Relaxed surfaces of ZrTi (Pmma)

Miller indices refer to the conventional cell with roughly a = 4.9 Å, b = 3.1 Å, c = 5.3 Å. A slab's termination, or an adsorbate's site, needn't be the most stable one. Unless it was free, the lattice is the bulk crystal's, which may come from another functional.

A (100) slab (8 Ti and 8 Zr atoms), relaxed in r2SCAN:
16
Lattice="5.3239 0 0 0 6.2843 0 0 0 22.3527" pbc="T T F"
Zr 4.593 1.571 7.468
Zr 4.593 4.713 7.468
Ti 2.048 0 7.661
Ti 2.048 3.142 7.661
Ti 3.84 0 9.764
Ti 3.84 3.142 9.764
Zr 1.195 1.571 9.959
Zr 1.195 4.713 9.959
Zr 4.129 1.571 12.394
Zr 4.129 4.713 12.394
Ti 1.484 0 12.589
Ti 1.484 3.142 12.589
Ti 3.276 0 14.692
Ti 3.276 3.142 14.692
Zr 0.731 1.571 14.885
Zr 0.731 4.713 14.885

A (100) slab with F added as an adsorbate (1 F, 16 Ti and 16 Zr atoms, net moment 0.3 μB), relaxed in r2SCAN with the first 16 atoms held:
33
Lattice="5.3239 6.2843 0 -5.3239 6.2843 0 0 0 22.3527" pbc="T T F"
Zr -0.731 1.571 6.218
Zr -0.731 4.713 6.218
Zr -0.731 7.855 6.218
Zr -0.731 10.998 6.218
Ti 2.048 3.142 6.411
Ti -3.276 6.284 6.411
Ti 2.048 6.284 6.411
Ti 2.048 9.427 6.411
Ti -1.484 3.142 8.514
Ti -1.484 6.284 8.514
Ti 3.84 6.284 8.514
Ti -1.484 9.427 8.514
Zr 1.195 1.571 8.709
Zr 1.195 4.713 8.709
Zr 1.195 7.855 8.709
Zr 1.195 10.998 8.709
Zr -1.006 7.862 11.117
Zr -1.173 10.997 11.129
Zr -1.021 1.584 11.158
Zr -1.212 4.694 11.155
Ti 1.576 3.01 11.343
Ti 1.603 6.413 11.295
Ti -3.725 6.458 11.302
Ti 1.63 9.257 11.32
Ti 3.373 6.306 13.408
Ti -1.955 6.359 13.396
Ti -1.962 9.362 13.398
Ti -1.932 3.08 13.545
Zr 0.812 4.719 13.514
Zr 0.905 10.983 13.456
Zr 0.818 7.853 13.729
Zr 0.795 1.544 13.793
F -0.293 3.22 14.805

A (100) slab with F added as an adsorbate (1 F, 16 Ti and 16 Zr atoms, net moment 2.8 μB), relaxed in r2SCAN with the first 16 atoms held:
33
Lattice="5.3239 6.2843 0 -5.3239 6.2843 0 0 0 22.3527" pbc="T T F"
Zr -0.731 1.571 6.218
Zr -0.731 4.713 6.218
Zr -0.731 7.855 6.218
Zr -0.731 10.998 6.218
Ti 2.048 3.142 6.411
Ti -3.276 6.284 6.411
Ti 2.048 6.284 6.411
Ti 2.048 9.427 6.411
Ti -1.484 3.142 8.514
Ti -1.484 6.284 8.514
Ti 3.84 6.284 8.514
Ti -1.484 9.427 8.514
Zr 1.195 1.571 8.709
Zr 1.195 4.713 8.709
Zr 1.195 7.855 8.709
Zr 1.195 10.998 8.709
Zr -1.043 1.56 11.091
Zr -1.175 4.72 11.115
Zr -1.059 7.873 11.13
Zr -1.245 10.988 11.193
Ti -3.774 6.387 11.331
Ti 1.579 6.49 11.32
Ti 1.57 9.327 11.307
Ti 1.577 2.977 11.37
Ti -1.931 3.107 13.358
Ti -1.933 6.37 13.388
Ti 3.37 6.381 13.421
Zr 0.89 4.739 13.531
Zr 0.81 11.005 13.52
Ti -1.942 9.326 13.571
Zr 0.765 7.891 13.748
Zr 0.752 1.598 13.777
F 1.78 3.209 14.946

A (100) slab (16 Ti and 16 Zr atoms), relaxed in r2SCAN with the first 16 atoms held:
32
Lattice="5.3239 6.2843 0 -5.3239 6.2843 0 0 0 22.3527" pbc="T T F"
Zr -0.731 1.571 6.218
Zr -0.731 4.713 6.218
Zr -0.731 7.855 6.218
Zr -0.731 10.998 6.218
Ti 2.048 3.142 6.411
Ti -3.276 6.284 6.411
Ti 2.048 6.284 6.411
Ti 2.048 9.427 6.411
Ti -1.484 3.142 8.514
Ti -1.484 6.284 8.514
Ti 3.84 6.284 8.514
Ti -1.484 9.427 8.514
Zr 1.195 1.571 8.709
Zr 1.195 4.713 8.709
Zr 1.195 7.855 8.709
Zr 1.195 10.998 8.709
Zr -1.03 1.572 11.137
Zr -1.206 4.711 11.131
Zr -1.03 7.851 11.138
Zr -1.198 10.995 11.135
Ti 1.582 2.995 11.322
Ti -3.741 6.435 11.323
Ti 1.583 6.428 11.32
Ti 1.585 9.273 11.324
Ti -1.959 3.089 13.43
Ti -1.961 6.334 13.43
Ti 3.362 6.34 13.423
Ti -1.965 9.367 13.426
Zr 0.842 4.712 13.48
Zr 0.853 10.996 13.485
Zr 0.794 1.57 13.775
Zr 0.795 7.854 13.771
